Relaxed crystal structures

CaPdP2O7 (Imma), relaxed in r2SCAN:
{"group": "Imma", "cell": {"a": 5.873, "b": 12.963, "c": 7.26}, "sites": [["Ca", "4a", 0, 0, 0], ["Pd", "4c", 0.25, 0.25, 0.25], ["P", "8h", 0, 0.1398, 0.5616], ["O", "4e", 0, 0.25, 0.6632], ["O", "8h", 0, 0.0574, 0.7031], ["O", "16j", 0.2192, 0.1374, 0.4434]]}

Ca4PBr5 (C2/m), relaxed in r2SCAN:
{"group": "C2/m", "cell": {"a": 18.223, "b": 4.209, "c": 8.281, "beta": 104.68}, "sites": [["Ca", "4i", 0.1601, 0, 0.0994], ["Ca", "4i", 0.4986, 0, 0.7657], ["P", "2a", 0, 0, 0], ["Br", "2c", 0, 0, 0.5], ["Br", "4i", 0.3303, 0, 0.1488], ["Br", "4i", 0.3327, 0, 0.661]]}

Li4Ca3P4 (Immm), relaxed in r2SCAN:
{"group": "Immm", "cell": {"a": 4.231, "b": 6.634, "c": 13.943}, "sites": [["Li", "8l", 0, 0.3034, 0.3238], ["Ca", "2a", 0, 0, 0], ["Ca", "4j", 0.5, 0, 0.3707], ["P", "4h", 0, 0.1708, 0.5], ["P", "4i", 0, 0, 0.2117]]}
